Relaxed surfaces of CdMg3V4F16 (Cmmm)

Miller indices refer to the conventional cell with roughly a = 6.8 Å, b = 6.8 Å, c = 12.7 Å. A slab's termination, or an adsorbate's site, needn't be the most stable one. Unless it was free, the lattice is the bulk crystal's, which may come from another functional.

A (100) slab (8 Cd, 128 F, 24 Mg and 32 V atoms), relaxed in r2SCAN+U:
192
Lattice="6.7633 0 0 0 25.4484 0 0 0 27.5825" pbc="T T F"
F 0 3.269 7.329
F 0 9.455 7.329
F 0 15.994 7.329
F 0 22.179 7.329
F 0 0 7.356
F 0 6.362 7.367
F 0 12.724 7.356
F 0 19.086 7.367
V 0 1.671 8.538
F 2.116 1.808 8.544
F 4.647 1.808 8.544
F 2.116 10.916 8.544
F 4.647 10.916 8.544
V 0 11.053 8.538
V 0 14.396 8.538
F 2.116 14.532 8.544
F 4.647 14.532 8.544
F 2.116 23.641 8.544
F 4.647 23.641 8.544
V 0 23.777 8.538
Cd 3.382 0 8.601
V 0 4.804 8.631
F 2.15 4.828 8.632
F 4.613 4.828 8.632
V 0 7.92 8.631
F 2.15 7.897 8.632
F 4.613 7.897 8.632
Cd 3.382 12.724 8.601
V 0 17.528 8.631
F 2.15 17.552 8.632
F 4.613 17.552 8.632
V 0 20.644 8.631
F 2.15 20.621 8.632
F 4.613 20.621 8.632
Mg 3.382 3.292 8.834
Mg 3.382 9.432 8.834
Mg 3.382 16.017 8.834
Mg 3.382 22.156 8.834
Mg 3.382 6.362 8.853
Mg 3.382 19.086 8.853
F 0 0 9.859
F 0 12.724 9.859
F 0 3.213 10.053
F 0 6.362 10.089
F 0 9.512 10.053
F 0 15.937 10.053
F 0 19.086 10.089
F 0 22.236 10.053
F 3.382 0 10.817
F 3.382 3.257 10.754
F 3.382 6.362 10.774
F 3.382 9.467 10.754
F 3.382 12.724 10.817
F 3.382 15.981 10.754
F 3.382 19.086 10.774
F 3.382 22.191 10.754
Cd 0 0 12.012
Mg 0 3.278 12.034
Mg 0 6.362 12.045
Mg 0 9.446 12.034
Cd 0 12.724 12.012
Mg 0 16.002 12.034
Mg 0 19.086 12.045
Mg 0 22.171 12.034
V 3.382 1.672 12.129
F 1.328 1.792 12.088
F 5.435 1.792 12.088
F 1.289 4.816 12.091
F 5.474 4.816 12.091
F 1.289 7.908 12.091
F 5.474 7.908 12.091
F 1.328 10.932 12.088
F 5.435 10.932 12.088
V 3.382 11.052 12.129
V 3.382 14.396 12.129
F 1.328 14.517 12.088
F 5.435 14.517 12.088
F 1.289 17.54 12.091
F 5.474 17.54 12.091
F 1.289 20.632 12.091
F 5.474 20.632 12.091
F 1.328 23.656 12.088
F 5.435 23.656 12.088
V 3.382 23.776 12.129
V 3.382 4.8 12.172
V 3.382 7.924 12.172
V 3.382 17.524 12.172
V 3.382 20.648 12.172
F 3.382 0 13.374
F 3.382 12.724 13.374
F 3.382 3.233 13.532
F 3.382 6.362 13.547
F 3.382 9.492 13.532
F 3.382 15.957 13.532
F 3.382 19.086 13.547
F 3.382 22.216 13.532
F 0 6.362 14.036
F 0 19.086 14.036
F 0 3.233 14.05
F 0 9.492 14.05
F 0 15.957 14.05
F 0 22.216 14.05
F 0 0 14.208
F 0 12.724 14.208
V 0 4.8 15.411
V 0 7.924 15.411
V 0 17.524 15.411
V 0 20.648 15.411
V 0 1.672 15.453
F 2.054 1.792 15.495
F 4.709 1.792 15.495
Mg 3.382 3.278 15.548
F 2.093 4.816 15.492
F 4.67 4.816 15.492
Mg 3.382 6.362 15.538
F 2.093 7.908 15.492
F 4.67 7.908 15.492
Mg 3.382 9.446 15.548
F 2.054 10.932 15.495
F 4.709 10.932 15.495
V 0 11.052 15.453
V 0 14.396 15.453
F 2.054 14.517 15.495
F 4.709 14.517 15.495
Mg 3.382 16.002 15.548
F 2.093 17.54 15.492
F 4.67 17.54 15.492
Mg 3.382 19.086 15.538
F 2.093 20.632 15.492
F 4.67 20.632 15.492
Mg 3.382 22.171 15.548
F 2.054 23.656 15.495
F 4.709 23.656 15.495
V 0 23.776 15.453
Cd 3.382 0 15.57
Cd 3.382 12.724 15.57
F 0 0 16.766
F 0 3.257 16.829
F 0 6.362 16.808
F 0 9.467 16.829
F 0 12.724 16.766
F 0 15.981 16.829
F 0 19.086 16.808
F 0 22.191 16.829
F 3.382 3.213 17.529
F 3.382 6.362 17.493
F 3.382 9.512 17.529
F 3.382 15.937 17.529
F 3.382 19.086 17.493
F 3.382 22.236 17.529
F 3.382 0 17.723
F 3.382 12.724 17.723
Mg 0 3.292 18.749
Mg 0 6.362 18.73
Mg 0 9.432 18.749
Mg 0 16.017 18.749
Mg 0 19.086 18.73
Mg 0 22.156 18.749
Cd 0 0 18.981
V 3.382 1.671 19.044
F 1.266 1.808 19.039
F 5.498 1.808 19.039
F 1.231 4.828 18.951
V 3.382 4.804 18.951
F 5.532 4.828 18.951
F 1.231 7.897 18.951
V 3.382 7.92 18.951
F 5.532 7.897 18.951
F 1.266 10.916 19.039
F 5.498 10.916 19.039
V 3.382 11.053 19.044
Cd 0 12.724 18.981
V 3.382 14.396 19.044
F 1.266 14.532 19.039
F 5.498 14.532 19.039
V 3.382 17.528 18.951
F 1.231 17.552 18.951
F 5.532 17.552 18.951
F 1.231 20.621 18.951
V 3.382 20.644 18.951
F 5.532 20.621 18.951
F 1.266 23.641 19.039
F 5.498 23.641 19.039
V 3.382 23.777 19.044
F 3.382 0 20.227
F 3.382 6.362 20.216
F 3.382 12.724 20.227
F 3.382 19.086 20.216
F 3.382 3.269 20.254
F 3.382 9.455 20.254
F 3.382 15.994 20.254
F 3.382 22.179 20.254

A (201) slab (8 Cd, 128 F, 24 Mg and 32 V atoms), relaxed in r2SCAN+U with the first 78 atoms held:
192
Lattice="6.7633 0 0 0 26.3421 0 0 0 28.7247" pbc="T T F"
F 3.382 10.534 11.586
F 0 23.705 11.586
Mg 3.382 4.062 11.927
Mg 0 17.233 11.927
F 0 10.379 12.166
F 3.382 23.55 12.166
F 0 0.559 12.272
V 0 5.531 12.32
F 2.096 5.542 12.323
F 4.667 5.542 12.323
F 3.382 13.73 12.272
F 1.285 18.713 12.323
V 3.382 18.702 12.32
F 5.478 18.713 12.323
Mg 3.382 7.025 12.719
Mg 0 20.196 12.719
V 0 8.518 13.118
F 2.096 8.508 13.116
F 4.667 8.508 13.116
F 1.285 21.679 13.116
V 3.382 21.689 13.118
F 5.478 21.679 13.116
F 3.382 0.32 13.167
F 0 13.491 13.167
F 0 3.671 13.272
F 3.382 16.842 13.272
Mg 3.382 9.988 13.511
Mg 0 23.159 13.511
F 3.382 3.515 13.852
F 2.061 11.428 13.896
F 4.702 11.428 13.896
V 0 11.526 13.922
F 0 16.686 13.852
F 1.32 24.599 13.896
F 5.443 24.599 13.896
V 3.382 24.697 13.922
F 0 6.661 14.08
F 3.382 19.832 14.08
Cd 0 0 14.362
Cd 3.382 13.171 14.362
F 3.382 6.51 14.644
F 0 19.681 14.644
V 3.382 1.645 14.802
F 1.32 1.743 14.828
F 5.443 1.743 14.828
V 0 14.816 14.802
F 2.061 14.914 14.828
F 4.702 14.914 14.828
F 0 9.656 14.872
F 3.382 22.827 14.872
Mg 0 3.183 15.213
Mg 3.382 16.354 15.213
F 3.382 9.501 15.453
F 0 22.672 15.453
F 1.285 4.663 15.609
V 3.382 4.653 15.606
F 5.478 4.663 15.609
F 0 12.851 15.558
V 0 17.824 15.606
F 2.096 17.834 15.609
F 4.667 17.834 15.609
F 3.382 26.022 15.558
Mg 0 6.146 16.005
Mg 3.382 19.317 16.005
F 1.285 7.629 16.402
V 3.382 7.64 16.405
F 5.478 7.629 16.402
V 0 20.811 16.405
F 2.096 20.8 16.402
F 4.667 20.8 16.402
F 3.382 12.612 16.453
F 0 25.783 16.453
F 3.382 2.792 16.558
F 0 15.963 16.558
Mg 0 9.109 16.798
Mg 3.382 22.28 16.798
F 0 2.637 17.139
F 3.382 15.808 17.139
Cd 0 0.907 6.914
Cd 3.382 14.079 6.914
F 3.382 5.323 7.333
F 0 18.495 7.334
V 3.382 3.597 8.229
F 1.431 3.738 8.153
F 5.333 3.738 8.153
F 3.382 8.305 8.176
V 0 16.769 8.229
F 1.951 16.91 8.153
F 4.812 16.91 8.153
F 0 21.476 8.176
Mg 0 4.853 8.73
Mg 3.382 18.025 8.73
F 3.382 1.81 8.95
F 1.242 6.474 8.96
V 3.382 6.477 8.999
F 5.521 6.474 8.96
F 3.382 11.239 8.975
F 0 14.981 8.95
V 0 19.648 8.999
F 2.14 19.646 8.96
F 4.624 19.646 8.96
F 0 24.41 8.975
Mg 0 7.879 9.528
Mg 3.382 21.05 9.528
F 1.242 9.418 9.737
F 5.521 9.418 9.737
F 2.139 22.589 9.737
F 4.624 22.589 9.737
V 3.382 9.44 9.799
V 0 22.611 9.799
F 0 1.219 9.888
F 3.382 14.39 9.888
F 3.382 4.593 9.989
F 0 17.765 9.989
Mg 0 10.861 10.326
Mg 3.382 24.032 10.326
F 1.296 12.305 10.519
F 5.468 12.305 10.519
F 2.086 25.476 10.519
F 4.677 25.476 10.519
F 0 4.391 10.598
V 3.382 12.462 10.575
F 3.382 17.562 10.598
V 0 25.633 10.575
F 3.382 7.585 10.799
F 0 20.756 10.799
Cd 3.382 0.93 10.938
Cd 0 14.101 10.938
F 0 7.392 11.377
F 3.382 20.563 11.376
V 0 2.483 11.483
V 3.382 15.654 11.483
F 2.057 2.63 11.557
F 4.706 2.63 11.557
F 1.324 15.801 11.557
F 5.439 15.801 11.557
F 1.325 10.541 17.169
F 5.438 10.541 17.169
V 3.382 10.693 17.246
F 2.056 23.712 17.169
F 4.707 23.712 17.169
V 0 23.864 17.246
F 3.382 5.779 17.348
F 0 18.95 17.348
Cd 0 12.24 17.787
Cd 3.382 25.411 17.787
F 0 5.585 17.927
F 3.382 18.756 17.927
F 3.382 8.783 18.128
F 0 21.954 18.128
V 0 0.705 18.153
F 2.086 0.865 18.207
F 4.677 0.865 18.207
V 3.382 13.876 18.153
F 1.296 14.036 18.207
F 5.468 14.036 18.207
Mg 3.382 2.311 18.396
Mg 0 15.482 18.396
F 0 8.569 18.731
F 3.382 21.74 18.731
F 3.382 11.959 18.829
F 0 25.13 18.829
V 0 3.728 18.927
V 3.382 16.899 18.927
F 2.14 3.752 18.99
F 4.623 3.752 18.99
F 1.241 16.923 18.99
F 5.522 16.923 18.99
Mg 3.382 5.293 19.195
Mg 0 18.464 19.195
V 0 6.688 19.728
V 3.382 19.859 19.728
F 0 1.927 19.75
F 2.14 6.696 19.766
F 4.623 6.696 19.766
F 0 11.35 19.771
F 3.382 15.098 19.75
F 1.241 19.867 19.766
F 5.522 19.867 19.766
F 3.382 24.521 19.771
Mg 3.382 8.323 19.996
Mg 0 21.494 19.996
V 0 9.56 20.489
V 3.382 22.731 20.489
F 0 4.861 20.556
F 1.948 9.426 20.586
F 4.815 9.426 20.586
F 3.382 18.032 20.556
F 1.433 22.597 20.586
F 5.33 22.597 20.586
F 0 7.839 21.398
F 3.382 21.01 21.398

A (001) slab (4 Cd, 64 F, 12 Mg and 16 V atoms, net moment 4 μB), relaxed in r2SCAN+U:
96
Lattice="6.7633 0 0 0 6.8033 0 0 0 40.0084" pbc="T T F"
Cd 0 1.311 7.088
F 3.382 1.005 7.557
F 0 4.746 7.715
V 0 3.49 8.987
V 3.382 0.073 9.067
F 1.902 3.375 9.234
F 4.861 3.375 9.234
F 1.489 6.739 9.235
F 5.274 6.739 9.235
Mg 0 0.005 10.528
F 0 2.029 10.497
Mg 3.382 3.418 10.507
F 3.382 5.448 10.539
F 3.382 1.386 10.552
F 0 4.805 10.563
F 1.285 0.016 12.108
V 3.382 0.005 12.133
F 5.478 0.016 12.108
V 0 3.396 12.096
F 2.104 3.404 12.097
F 4.659 3.404 12.097
Mg 0 0 13.636
F 0 1.993 13.644
Mg 3.382 3.404 13.63
F 0 4.808 13.638
F 3.382 1.412 13.659
F 3.382 5.397 13.655
F 1.285 -0.001 15.178
V 3.382 0.001 15.202
F 5.478 -0.001 15.178
V 0 3.403 15.187
F 2.097 3.404 15.173
F 4.666 3.404 15.173
Mg 0 0.001 16.708
F 3.382 1.403 16.746
F 0 2.002 16.738
Mg 3.382 3.403 16.705
F 0 4.804 16.739
F 3.382 5.402 16.746
F 1.32 0.001 18.201
F 5.443 0.001 18.201
F 2.061 3.402 18.198
F 4.702 3.402 18.198
V 3.382 0.001 18.306
V 0 3.402 18.298
Cd 0 0 20.006
F 3.382 1.238 20.008
F 0 2.164 20
Cd 3.382 3.402 20.002
F 0 4.639 20.001
F 3.382 5.566 20.007
V 3.382 0 21.71
V 0 3.401 21.702
F 1.32 -0.001 21.811
F 5.443 -0.001 21.811
F 2.061 3.401 21.808
F 4.702 3.401 21.808
F 3.382 1.4 23.271
F 0 1.999 23.262
Mg 3.382 3.401 23.3
F 0 4.803 23.262
F 3.382 5.401 23.27
Mg 0 6.802 23.303
V 0 3.4 24.807
F 2.096 3.402 24.831
F 4.667 3.402 24.831
F 1.285 6.801 24.835
V 3.382 6.802 24.822
F 5.479 6.801 24.835
F 0 1.99 26.349
F 3.382 1.409 26.364
Mg 3.382 3.402 26.372
F 0 4.808 26.353
F 3.382 5.397 26.37
Mg 0 6.801 26.379
V 3.382 0.006 27.912
V 0 3.396 27.875
F 2.097 3.385 27.901
F 4.667 3.385 27.901
F 1.278 6.801 27.911
F 5.485 6.801 27.911
F 3.382 5.4 29.445
F 3.382 1.373 29.512
F 0 2.015 29.457
Mg 3.382 3.397 29.48
F 0 4.757 29.469
Mg 0 6.787 29.501
F 1.479 0.027 30.774
F 5.284 0.027 30.774
F 1.892 3.466 30.773
F 4.871 3.466 30.773
V 0 3.329 30.941
V 3.382 6.715 31.022
F 3.382 5.459 32.293
F 0 2.397 32.452
Cd 3.382 2.09 32.92

A (110) slab (6 Cd, 96 F, 18 Mg and 24 V atoms), relaxed in r2SCAN+U with the first 62 atoms held:
144
Lattice="4.7965 0 0 0 25.4484 0 0 0 28.4807" pbc="T T F"
F 0.931 1.804 11.608
F 0.906 4.827 11.583
F 0.906 7.897 11.583
F 0.931 10.92 11.608
F 0.931 14.529 11.608
F 0.906 17.551 11.583
F 0.906 20.622 11.583
F 0.931 23.644 11.608
F 3.377 3.264 12.082
F 3.383 6.362 12.076
F 3.377 9.46 12.082
F 3.377 15.989 12.082
F 3.383 19.086 12.076
F 3.377 22.184 12.082
F 3.262 0 12.197
F 3.262 12.724 12.197
V 2.384 1.703 13.07
V 2.384 4.816 13.07
V 2.384 7.908 13.07
V 2.384 11.021 13.07
V 2.384 14.427 13.07
V 2.384 17.54 13.07
V 2.384 20.632 13.07
V 2.384 23.745 13.07
F 1.506 0 13.942
F 1.506 12.724 13.942
F 1.391 3.264 14.057
F 1.385 6.362 14.063
F 1.391 9.46 14.057
F 1.391 15.989 14.057
F 1.385 19.086 14.063
F 1.391 22.184 14.057
F 3.837 1.804 14.532
F 3.837 10.92 14.532
F 3.837 14.529 14.532
F 3.837 23.644 14.532
F 3.862 4.827 14.556
F 3.862 7.897 14.556
F 3.862 17.551 14.556
F 3.862 20.622 14.556
Cd 4.768 0 15.468
Mg 4.768 3.295 15.468
Mg 4.768 6.362 15.468
Mg 4.768 9.429 15.468
Cd 4.768 12.724 15.468
Mg 4.768 16.019 15.468
Mg 4.768 19.086 15.468
Mg 4.768 22.153 15.468
F 0.903 1.804 16.404
F 0.878 4.827 16.379
F 0.878 7.897 16.379
F 0.903 10.92 16.404
F 0.903 14.529 16.404
F 0.878 17.551 16.379
F 0.878 20.622 16.379
F 0.903 23.644 16.404
F 3.349 3.264 16.879
F 3.355 6.362 16.873
F 3.349 9.46 16.879
F 3.349 15.989 16.879
F 3.355 19.086 16.873
F 3.349 22.184 16.879
F 3.169 3.243 7.256
F 3.203 6.362 7.332
F 3.169 9.481 7.256
F 3.169 15.967 7.256
F 3.203 19.086 7.332
F 3.169 22.205 7.256
F 3.335 0 7.391
F 3.335 12.724 7.391
V 2.473 1.641 8.245
V 2.473 11.083 8.245
V 2.473 14.365 8.245
V 2.473 23.807 8.245
V 2.424 4.789 8.316
V 2.424 7.935 8.316
V 2.424 17.513 8.316
V 2.424 20.659 8.316
F 1.567 0 9.177
F 1.371 3.199 9.211
F 1.371 9.525 9.211
F 1.567 12.724 9.177
F 1.371 15.923 9.211
F 1.371 22.249 9.211
F 1.391 6.362 9.275
F 1.391 19.086 9.275
F 3.823 1.81 9.761
F 3.876 4.82 9.785
F 3.876 7.905 9.785
F 3.823 10.915 9.761
F 3.823 14.534 9.761
F 3.876 17.544 9.785
F 3.876 20.629 9.785
F 3.823 23.639 9.761
Cd 4.793 0 10.662
Mg 0.005 3.286 10.672
Mg 4.793 6.362 10.681
Mg 0.005 9.438 10.672
Cd 4.793 12.724 10.662
Mg 0.005 16.01 10.672
Mg 4.793 19.086 10.681
Mg 0.005 22.163 10.672
F 3.23 0 17.006
F 3.23 12.724 17.006
V 2.355 4.812 17.849
V 2.355 7.912 17.849
V 2.355 17.537 17.849
V 2.355 20.636 17.849
V 2.348 1.683 17.886
V 2.348 11.041 17.886
V 2.348 14.408 17.886
V 2.348 23.765 17.886
F 1.425 0 18.777
F 1.352 3.259 18.827
F 1.344 6.362 18.812
F 1.352 9.465 18.827
F 1.425 12.724 18.777
F 1.352 15.984 18.827
F 1.344 19.086 18.812
F 1.352 22.189 18.827
F 3.722 1.786 19.429
F 3.751 4.826 19.383
F 3.751 7.898 19.383
F 3.722 10.938 19.429
F 3.722 14.51 19.429
F 3.751 17.55 19.383
F 3.751 20.622 19.383
F 3.722 23.662 19.429
Mg 0.019 3.295 20.242
Mg 0.021 6.362 20.235
Mg 0.019 9.429 20.242
Mg 0.019 16.019 20.242
Mg 0.021 19.086 20.235
Mg 0.019 22.153 20.242
Cd 4.759 0 20.459
Cd 4.759 12.724 20.459
F 0.6 4.831 21.206
F 0.6 7.893 21.206
F 0.6 17.555 21.206
F 0.6 20.617 21.206
F 0.605 1.829 21.328
F 0.605 10.895 21.328
F 0.605 14.553 21.328
F 0.605 23.619 21.328

A (100) slab (6 Cd, 96 F, 18 Mg and 24 V atoms), relaxed in r2SCAN:
144
Lattice="6.7547 0 0 0 25.3428 0 0 0 24.1837" pbc="T T F"
F 0 3.24 7.403
F 0 6.336 7.433
F 0 9.431 7.403
F 0 15.912 7.403
F 0 19.007 7.433
F 0 22.103 7.403
F 0 0 7.45
F 0 12.671 7.45
Cd 3.377 0 7.763
Cd 3.377 12.671 7.763
V 0 1.646 8.612
F 2.041 1.834 8.608
F 4.713 1.834 8.608
F 2.137 4.799 8.636
F 4.618 4.799 8.636
F 2.137 7.872 8.636
F 4.618 7.872 8.636
F 2.041 10.837 8.608
F 4.713 10.837 8.608
V 0 11.025 8.612
V 0 14.318 8.612
F 2.041 14.506 8.608
F 4.713 14.506 8.608
F 2.137 17.471 8.636
F 4.618 17.471 8.636
F 2.137 20.543 8.636
F 4.618 20.543 8.636
F 2.041 23.509 8.608
F 4.713 23.509 8.608
V 0 23.697 8.612
V 0 4.771 8.666
V 0 7.9 8.666
V 0 17.443 8.666
V 0 20.571 8.666
Mg 3.377 6.336 8.812
Mg 3.377 19.007 8.812
Mg 3.377 3.212 8.852
Mg 3.377 9.46 8.852
Mg 3.377 15.883 8.852
Mg 3.377 22.131 8.852
F 0 0 9.917
F 0 12.671 9.917
F 0 3.206 10.067
F 0 6.336 10.095
F 0 9.465 10.067
F 0 15.878 10.067
F 0 19.007 10.095
F 0 22.137 10.067
F 3.377 6.336 10.724
F 3.377 19.007 10.724
F 3.377 0 10.805
F 3.377 3.212 10.76
F 3.377 9.459 10.76
F 3.377 12.671 10.805
F 3.377 15.884 10.76
F 3.377 22.131 10.76
Cd 0 0 12.092
V 3.377 1.577 12.092
F 1.337 1.789 12.092
F 5.418 1.789 12.092
Mg 0 3.249 12.092
F 1.288 4.797 12.092
V 3.377 4.774 12.092
F 5.467 4.797 12.092
Mg 0 6.336 12.092
F 1.288 7.875 12.092
V 3.377 7.897 12.092
F 5.467 7.875 12.092
Mg 0 9.423 12.092
F 1.337 10.882 12.092
F 5.418 10.882 12.092
V 3.377 11.095 12.092
Cd 0 12.671 12.092
V 3.377 14.248 12.092
F 1.337 14.461 12.092
F 5.418 14.461 12.092
Mg 0 15.92 12.092
V 3.377 17.446 12.092
F 1.288 17.468 12.092
F 5.467 17.468 12.092
Mg 0 19.007 12.092
F 1.288 20.546 12.092
F 5.467 20.546 12.092
V 3.377 20.569 12.092
Mg 0 22.094 12.092
F 1.337 23.554 12.092
F 5.418 23.554 12.092
V 3.377 23.766 12.092
F 3.377 0 13.379
F 3.377 3.212 13.423
F 3.377 9.459 13.423
F 3.377 12.671 13.379
F 3.377 15.884 13.423
F 3.377 22.131 13.423
F 3.377 6.336 13.46
F 3.377 19.007 13.46
F 0 3.206 14.116
F 0 6.336 14.089
F 0 9.465 14.116
F 0 15.878 14.116
F 0 19.007 14.089
F 0 22.137 14.116
F 0 0 14.267
F 0 12.671 14.267
Mg 3.377 3.212 15.331
Mg 3.377 9.46 15.331
Mg 3.377 15.883 15.331
Mg 3.377 22.131 15.331
Mg 3.377 6.336 15.372
Mg 3.377 19.007 15.372
V 0 4.771 15.517
F 2.137 4.799 15.548
F 4.618 4.799 15.548
V 0 7.9 15.517
F 2.137 7.872 15.548
F 4.618 7.872 15.548
V 0 17.443 15.517
F 2.137 17.471 15.548
F 4.618 17.471 15.548
F 2.137 20.543 15.548
F 4.618 20.543 15.548
V 0 20.571 15.517
V 0 1.646 15.572
F 2.041 1.834 15.576
F 4.713 1.834 15.576
F 2.041 10.837 15.576
F 4.713 10.837 15.576
V 0 11.025 15.572
V 0 14.318 15.572
F 2.041 14.506 15.576
F 4.713 14.506 15.576
F 2.041 23.509 15.576
F 4.713 23.509 15.576
V 0 23.697 15.572
Cd 3.377 0 16.42
Cd 3.377 12.671 16.42
F 0 0 16.734
F 0 12.671 16.734
F 0 3.24 16.78
F 0 6.336 16.75
F 0 9.431 16.78
F 0 15.912 16.78
F 0 19.007 16.75
F 0 22.103 16.78

A (100) slab (6 Cd, 96 F, 18 Mg and 24 V atoms), relaxed in r2SCAN:
144
Lattice="6.7547 0 0 0 25.3428 0 0 0 24.1837" pbc="T T F"
Cd 3.377 0 6.25
Cd 3.377 12.671 6.25
F 0 3.241 7.418
F 0 9.43 7.418
F 0 15.913 7.418
F 0 22.102 7.418
F 0 0 7.497
F 0 6.336 7.466
F 0 12.671 7.497
F 0 19.007 7.466
V 0 1.632 8.604
V 0 11.039 8.604
V 0 14.304 8.604
V 0 23.71 8.604
F 1.941 1.892 8.677
F 4.814 1.892 8.677
V 0 4.76 8.67
F 2.13 4.796 8.651
F 4.624 4.796 8.651
V 0 7.911 8.67
F 2.13 7.876 8.651
F 4.624 7.876 8.651
F 1.941 10.779 8.677
F 4.814 10.779 8.677
F 1.941 14.564 8.677
F 4.814 14.564 8.677
V 0 17.432 8.67
F 2.13 17.467 8.651
F 4.624 17.467 8.651
F 2.13 20.547 8.651
F 4.624 20.547 8.651
V 0 20.582 8.67
F 1.941 23.451 8.677
F 4.814 23.451 8.677
Mg 3.377 3.131 8.84
Mg 3.377 6.336 8.822
Mg 3.377 9.541 8.84
Mg 3.377 15.802 8.84
Mg 3.377 19.007 8.822
Mg 3.377 22.212 8.84
F 0 0 9.918
F 0 12.671 9.918
F 0 3.205 10.061
F 0 6.336 10.085
F 0 9.467 10.061
F 0 15.876 10.061
F 0 19.007 10.085
F 0 22.138 10.061
F 3.377 6.336 10.738
F 3.377 19.007 10.738
F 3.377 3.192 10.772
F 3.377 9.479 10.772
F 3.377 15.864 10.772
F 3.377 22.151 10.772
F 3.377 0 10.859
F 3.377 12.671 10.859
Cd 0 0 12.092
V 3.377 1.566 12.092
F 1.348 1.784 12.092
F 5.407 1.784 12.092
Mg 0 3.245 12.092
F 1.284 4.794 12.092
V 3.377 4.764 12.092
F 5.47 4.794 12.092
Mg 0 6.336 12.092
F 1.284 7.877 12.092
V 3.377 7.907 12.092
F 5.47 7.877 12.092
Mg 0 9.427 12.092
F 1.348 10.887 12.092
F 5.407 10.887 12.092
V 3.377 11.106 12.092
Cd 0 12.671 12.092
V 3.377 14.237 12.092
F 1.348 14.456 12.092
F 5.407 14.456 12.092
Mg 0 15.916 12.092
V 3.377 17.435 12.092
F 1.284 17.466 12.092
F 5.47 17.466 12.092
Mg 0 19.007 12.092
F 1.284 20.549 12.092
F 5.47 20.549 12.092
V 3.377 20.579 12.092
Mg 0 22.098 12.092
F 1.348 23.559 12.092
F 5.407 23.559 12.092
V 3.377 23.777 12.092
F 3.377 0 13.325
F 3.377 12.671 13.325
F 3.377 3.192 13.412
F 3.377 6.336 13.446
F 3.377 9.479 13.412
F 3.377 15.864 13.412
F 3.377 19.007 13.446
F 3.377 22.151 13.412
F 0 3.205 14.122
F 0 6.336 14.099
F 0 9.467 14.122
F 0 15.876 14.122
F 0 19.007 14.099
F 0 22.138 14.122
F 0 0 14.266
F 0 12.671 14.266
Mg 3.377 3.131 15.344
Mg 3.377 9.541 15.344
Mg 3.377 15.802 15.344
Mg 3.377 22.212 15.344
Mg 3.377 6.336 15.361
Mg 3.377 19.007 15.361
F 1.941 1.892 15.507
F 4.814 1.892 15.507
V 0 4.76 15.514
F 2.13 4.796 15.532
F 4.624 4.796 15.532
V 0 7.911 15.514
F 2.13 7.876 15.532
F 4.624 7.876 15.532
F 1.941 10.779 15.507
F 4.814 10.779 15.507
F 1.941 14.564 15.507
F 4.814 14.564 15.507
V 0 17.432 15.514
F 2.13 17.467 15.532
F 4.624 17.467 15.532
F 2.13 20.547 15.532
F 4.624 20.547 15.532
V 0 20.582 15.514
F 1.941 23.451 15.507
F 4.814 23.451 15.507
V 0 1.632 15.579
V 0 11.039 15.579
V 0 14.304 15.579
V 0 23.71 15.579
F 0 0 16.687
F 0 6.336 16.717
F 0 12.671 16.687
F 0 19.007 16.717
F 0 3.241 16.766
F 0 9.43 16.766
F 0 15.913 16.766
F 0 22.102 16.766
Cd 3.377 0 17.934
Cd 3.377 12.671 17.934
